Relaxed point defects in Cd5O12Mg7 (P-3m1)

Each is one defect in a periodic cell, named by the atoms that it adds and removes. Nearby atoms may have rearranged, and its site needn't be the most stable one. Unless it was free, the lattice is the bulk crystal's, which may come from another functional.

Mg in place of one O atom (Cd45Mg64O107, charge +3, atomic moments summing to 0.4 μB), loosely relaxed in r2SCAN:
216
Lattice="9.308 0 0 4.654 8.061 0 0 0 31.2517" pbc="T T T"
Cd 0.001 0 0.001
Cd 3.103 0 0.001
Cd 6.206 0 0.001
Cd 1.552 2.687 0.001
Cd 4.655 2.687 0.001
Cd 7.757 2.687 0.002
Cd 3.103 5.374 0.002
Cd 6.206 5.374 0.002
Cd 9.308 5.374 0.001
O 3.102 1.791 1.46
O 6.205 1.791 1.46
O 9.307 1.791 1.46
O 4.653 4.478 1.46
O 7.756 4.478 1.46
O 10.859 4.478 1.46
O 6.205 7.165 1.46
O 9.307 7.165 1.46
O 12.41 7.165 1.46
Cd 1.549 0.895 2.901
Cd 4.652 0.895 2.9
Cd 7.755 0.894 2.901
Cd 3.101 3.581 2.901
Cd 6.203 3.581 2.9
Cd 9.306 3.581 2.901
Cd 4.652 6.269 2.901
Cd 7.755 6.268 2.9
Cd 10.857 6.268 2.9
O 4.651 2.685 4.381
O 7.753 2.685 4.381
O 10.856 2.685 4.381
O 6.203 5.372 4.38
O 9.305 5.372 4.38
O 12.407 5.372 4.381
O 7.753 8.06 4.381
O 10.856 8.06 4.381
O 13.959 8.059 4.381
Cd 3.097 1.788 5.798
Cd 6.201 1.788 5.798
Cd 9.303 1.789 5.798
Cd 4.649 4.475 5.798
Cd 7.753 4.475 5.798
Cd 10.854 4.475 5.798
Cd 6.201 7.162 5.797
Cd 9.303 7.162 5.795
Cd 12.406 7.163 5.798
O 4.648 0.889 7.349
O 3.095 3.578 7.347
O 6.201 3.578 7.347
O 4.648 6.267 7.346
O 7.752 6.267 7.349
O 10.851 6.266 7.349
O 1.543 0.893 7.352
O 7.753 0.893 7.351
O 9.302 3.577 7.352
Mg 4.65 2.685 8.405
Mg 7.751 2.686 8.407
Mg 10.856 2.685 8.407
Mg 6.201 5.372 8.405
Mg 9.304 5.374 8.403
Mg 12.407 5.372 8.405
Mg 7.754 8.058 8.403
Mg 10.854 8.058 8.403
Mg 13.958 8.057 8.407
O 3.1 1.788 9.68
O 6.201 1.787 9.679
O 9.304 1.79 9.706
O 4.65 4.476 9.67
O 7.754 4.478 9.679
O 10.854 4.478 9.68
O 6.204 7.164 9.679
O 9.304 7.163 9.699
O 12.405 7.164 9.679
Mg 1.577 0.878 10.752
Mg 4.652 0.899 10.778
Mg 7.726 0.878 10.751
Mg 3.108 3.586 10.769
Mg 6.196 3.586 10.769
Mg 9.305 3.615 10.752
Mg 4.652 6.261 10.769
Mg 7.75 6.267 10.777
Mg 10.861 6.268 10.777
O 4.652 2.685 12.037
O 6.203 5.373 12.036
O 12.409 5.374 12.037
O 3.084 0.008 12.091
O 6.217 0.007 12.088
O 1.561 2.693 12.076
O 7.741 2.695 12.072
O 9.306 5.353 12.092
O 4.652 8.044 12.071
Mg 9.304 1.79 12.931
Mg 3.145 1.803 13.146
Mg 6.165 1.801 13.148
Mg 7.722 4.509 13.146
Mg 10.891 4.51 13.145
Mg 6.214 7.122 13.146
Mg 12.399 7.126 13.148
Mg 4.653 4.477 13.157
Mg 9.307 7.164 13.198
O 4.651 0.913 14.444
O 3.171 3.622 14.391
O 6.13 3.628 14.39
O 4.655 6.181 14.39
O 7.74 6.26 14.446
O 10.873 6.258 14.444
O 1.478 0.929 14.576
O 7.814 0.928 14.556
O 9.301 3.498 14.58
Mg 9.294 1.779 15.389
Mg 4.652 2.677 15.617
Mg 6.217 5.38 15.619
Mg 9.308 5.403 15.636
Mg 12.4 5.377 15.617
Mg 7.782 8.047 15.635
Mg 10.836 8.048 15.632
Mg 1.983 2.938 15.675
Mg 7.317 2.954 15.679
Mg 4.664 7.542 15.681
O 3.123 1.804 16.828
O 6.189 1.807 16.826
O 4.656 4.479 16.816
O 7.735 4.496 16.832
O 10.881 4.491 16.829
O 6.21 7.137 16.831
O 12.415 7.142 16.826
O 9.311 7.167 16.817
Mg 7.65 0.834 18.149
Mg 4.656 0.892 18.074
Mg 3.137 3.602 18.137
Mg 6.174 3.603 18.14
Mg 4.656 6.231 18.14
Mg 7.762 6.272 18.075
Mg 10.857 6.273 18.074
Mg 1.664 0.832 18.15
Mg 9.31 3.712 18.15
O 9.311 0.032 19.127
O 7.786 2.674 19.128
O 10.837 2.674 19.13
O 4.657 2.684 19.216
O 6.211 5.377 19.218
O 9.311 5.405 19.208
O 12.41 5.377 19.216
O 7.785 8.048 19.208
O 10.838 8.049 19.207
Mg 9.311 1.793 20.44
Mg 3.123 1.786 20.492
Mg 6.191 1.786 20.492
Mg 4.657 4.479 20.506
Mg 7.756 4.498 20.492
Mg 10.866 4.497 20.491
Mg 6.222 7.155 20.492
Mg 9.311 7.166 20.48
Mg 12.4 7.155 20.491
O 1.556 0.898 21.551
O 4.659 0.897 21.585
O 7.761 0.898 21.55
O 3.099 3.58 21.568
O 6.218 3.58 21.567
O 9.312 3.585 21.551
O 4.658 6.281 21.567
O 7.762 6.272 21.584
O 10.863 6.272 21.584
Mg 0.005 0.007 22.836
Mg 1.552 2.687 22.837
Mg 7.766 2.687 22.837
Mg 3.112 0 22.851
Mg 6.206 0 22.851
Mg 4.659 2.686 22.858
Mg 3.104 5.378 22.857
Mg 6.213 5.378 22.857
Mg 9.313 5.381 22.85
O 3.107 1.795 23.902
O 6.215 1.795 23.901
O 9.315 1.795 23.895
O 4.661 4.483 23.899
O 7.766 4.481 23.902
O 10.864 4.481 23.902
O 6.211 7.173 23.902
O 9.315 7.17 23.914
O 12.419 7.173 23.902
Cd 1.556 0.9 25.454
Cd 4.66 0.9 25.46
Cd 7.763 0.9 25.455
Cd 3.107 3.585 25.455
Cd 6.213 3.584 25.455
Cd 9.314 3.585 25.454
Cd 4.66 6.274 25.456
Cd 7.762 6.273 25.46
Cd 10.865 6.273 25.46
O 0.004 0.003 26.869
O 3.106 0.003 26.872
O 6.21 0.003 26.872
O 1.555 2.689 26.87
O 4.658 2.69 26.87
O 7.761 2.689 26.87
O 3.108 5.375 26.87
O 6.209 5.375 26.87
O 9.312 5.375 26.872
Cd 3.105 1.793 28.354
Cd 6.209 1.793 28.354
Cd 9.311 1.793 28.353
Cd 4.658 4.479 28.354
Cd 7.76 4.479 28.354
Cd 10.862 4.479 28.354
Cd 6.208 7.167 28.354
Cd 9.311 7.167 28.355
Cd 12.414 7.167 28.354
O 1.553 0.896 29.791
O 4.656 0.897 29.791
O 7.758 0.896 29.791
O 3.105 3.583 29.79
O 6.207 3.583 29.79
O 9.31 3.583 29.791
O 4.656 6.27 29.79
O 7.758 6.27 29.791
O 10.861 6.27 29.791

Cd in place of one O atom (Cd46Mg63O107, charge +2), loosely relaxed in r2SCAN:
216
Lattice="9.308 0 0 4.654 8.061 0 0 0 31.2517" pbc="T T T"
Cd 3.096 0.023 0.002
O 4.654 4.522 1.413
O 6.111 7.347 1.444
O 12.499 7.347 1.446
Cd 9.288 1.371 1.465
O 3.029 1.82 1.489
O 6.292 1.813 1.48
O 7.773 4.473 1.463
O 10.842 4.465 1.469
O 9.308 7.191 1.516
Cd 4.653 0.91 2.944
Cd 3.112 3.615 2.942
Cd 6.2 3.614 2.934
Cd 4.654 6.306 2.924
Cd 7.754 6.27 2.946
Cd 10.858 6.269 2.946
Cd 9.309 3.642 3.053
Cd 1.758 0.862 3.251
Cd 7.542 0.856 3.265
O 9.306 0.03 4.413
O 4.655 2.672 4.372
O 7.739 2.717 4.447
O 6.196 5.403 4.372
O 9.304 5.372 4.415
O 12.413 5.406 4.374
O 10.875 2.717 4.452
O 7.836 7.999 4.517
O 10.772 8.001 4.526
Cd 4.649 4.475 5.871
Cd 7.741 4.495 5.918
Cd 10.865 4.494 5.921
Cd 6.197 7.141 5.945
Cd 12.411 7.14 5.949
Cd 3.132 1.795 5.959
Cd 6.167 1.797 5.962
Cd 9.305 1.806 5.95
Cd 9.302 7.116 5.988
O 1.548 0.887 7.376
O 4.647 0.888 7.412
O 7.749 0.887 7.376
O 3.106 3.587 7.371
O 6.19 3.588 7.37
O 9.301 3.587 7.379
O 4.649 6.253 7.376
O 7.739 6.251 7.407
O 10.863 6.251 7.407
Mg 4.649 2.688 8.567
Mg 7.754 2.687 8.558
Mg 10.854 2.687 8.558
Mg 3.102 5.364 8.562
Mg 6.199 5.364 8.561
Mg 9.304 5.359 8.57
Mg 7.749 8.056 8.569
Mg 10.858 8.056 8.568
Mg 13.959 8.058 8.562
O 3.096 1.791 9.701
O 6.206 1.79 9.7
O 9.305 1.788 9.697
O 4.651 4.475 9.702
O 7.752 4.469 9.705
O 10.858 4.469 9.705
O 6.199 7.161 9.702
O 9.305 7.158 9.705
O 12.411 7.162 9.702
Mg 1.548 0.894 10.925
Mg 4.652 0.892 10.926
Mg 7.755 0.893 10.925
Mg 3.099 3.578 10.927
Mg 6.205 3.578 10.926
Mg 9.306 3.577 10.927
Mg 4.652 6.268 10.926
Mg 7.754 6.265 10.926
Mg 10.858 6.265 10.926
O 1.549 2.684 12.074
O 4.653 2.684 12.072
O 7.756 2.684 12.074
O 3.101 5.372 12.072
O 6.204 5.371 12.073
O 9.307 5.37 12.073
O 4.652 8.06 12.073
O 7.755 8.058 12.072
O 10.858 8.058 12.072
Mg 3.102 1.789 13.282
Mg 6.205 1.789 13.282
Mg 9.307 1.789 13.283
Mg 4.653 4.476 13.281
Mg 7.756 4.477 13.282
Mg 10.858 4.477 13.282
Mg 6.204 7.164 13.281
Mg 9.307 7.163 13.281
Mg 12.41 7.164 13.281
O 1.551 0.894 14.445
O 4.654 0.894 14.444
O 7.756 0.894 14.445
O 3.102 3.581 14.444
O 6.205 3.581 14.444
O 9.308 3.582 14.445
O 4.654 6.268 14.444
O 7.756 6.268 14.444
O 10.859 6.268 14.444
Mg 1.552 2.686 15.639
Mg 4.654 2.686 15.638
Mg 7.757 2.686 15.639
Mg 3.103 5.373 15.639
Mg 6.206 5.373 15.639
Mg 9.308 5.373 15.639
Mg 4.654 8.059 15.639
Mg 7.757 8.06 15.639
Mg 10.86 8.06 15.639
O 3.104 1.79 16.817
O 6.206 1.79 16.817
O 9.309 1.79 16.817
O 4.655 4.477 16.816
O 7.758 4.477 16.817
O 10.86 4.477 16.817
O 6.206 7.164 16.817
O 9.309 7.164 16.817
O 12.411 7.164 16.817
Mg 1.553 0.895 17.995
Mg 4.656 0.895 17.995
Mg 7.758 0.895 17.995
Mg 3.105 3.582 17.995
Mg 6.207 3.582 17.996
Mg 9.31 3.582 17.995
Mg 4.656 6.268 17.996
Mg 7.758 6.269 17.996
Mg 10.861 6.268 17.996
O 1.554 2.686 19.188
O 4.656 2.686 19.189
O 7.759 2.686 19.188
O 3.105 5.372 19.189
O 6.207 5.373 19.189
O 9.31 5.373 19.189
O 4.656 8.059 19.188
O 7.759 8.06 19.189
O 10.862 8.06 19.189
Mg 3.105 1.79 20.353
Mg 6.209 1.79 20.352
Mg 9.311 1.79 20.352
Mg 4.657 4.477 20.353
Mg 7.759 4.476 20.353
Mg 10.863 4.476 20.352
Mg 6.208 7.164 20.353
Mg 9.311 7.164 20.353
Mg 12.415 7.164 20.353
O 1.553 0.894 21.56
O 4.658 0.893 21.559
O 7.762 0.894 21.56
O 3.105 3.58 21.56
O 6.21 3.581 21.56
O 9.312 3.579 21.559
O 4.658 6.269 21.561
O 7.76 6.268 21.559
O 10.864 6.267 21.559
Mg 0.005 0 22.717
Mg 1.554 2.684 22.716
Mg 4.659 2.684 22.712
Mg 7.764 2.684 22.716
Mg 3.107 5.372 22.714
Mg 6.212 5.372 22.714
Mg 9.313 5.369 22.713
Mg 7.759 8.059 22.713
Mg 10.867 8.059 22.712
O 3.108 1.786 23.872
O 6.214 1.786 23.872
O 9.315 1.792 23.886
O 4.661 4.475 23.87
O 7.77 4.476 23.876
O 10.861 4.477 23.875
O 6.215 7.167 23.879
O 9.315 7.161 23.872
O 12.416 7.167 23.879
Cd 1.559 0.893 25.343
Cd 4.659 0.88 25.327
Cd 7.757 0.893 25.342
Cd 3.105 3.569 25.322
Cd 6.211 3.568 25.322
Cd 4.658 6.264 25.326
Cd 7.771 6.263 25.336
Cd 10.855 6.263 25.336
Cd 9.313 3.585 25.352
O 4.655 2.645 26.799
O 1.564 2.686 26.834
O 7.749 2.687 26.833
O 3.095 5.352 26.795
O 6.216 5.352 26.792
O 7.776 8.048 26.836
O 10.845 8.049 26.833
O 4.657 8.05 26.837
O 9.311 5.382 26.866
Cd 6.189 1.771 28.245
Cd 9.308 1.805 28.223
Cd 4.652 4.405 28.178
Cd 6.238 7.128 28.197
Cd 12.38 7.129 28.195
Cd 3.116 1.771 28.25
Cd 7.747 4.49 28.254
Cd 10.869 4.488 28.257
Cd 9.309 7.163 28.311
O 4.657 6.098 29.607
O 1.557 0.9 29.735
O 7.746 0.9 29.729
O 3.123 3.581 29.74
O 6.175 3.586 29.732
O 4.652 0.9 29.81
O 9.306 3.604 29.761
O 7.732 6.281 29.814
O 10.884 6.279 29.814
Cd 4.65 7.811 30.799
Cd 1.621 2.757 31.089
Cd 7.676 2.762 31.075
Cd 6.205 0.021 31.247
Cd 4.653 2.688 31.241
Cd 6.214 5.373 31.232
Cd 9.306 5.398 31.247
Cd 12.399 5.37 31.233
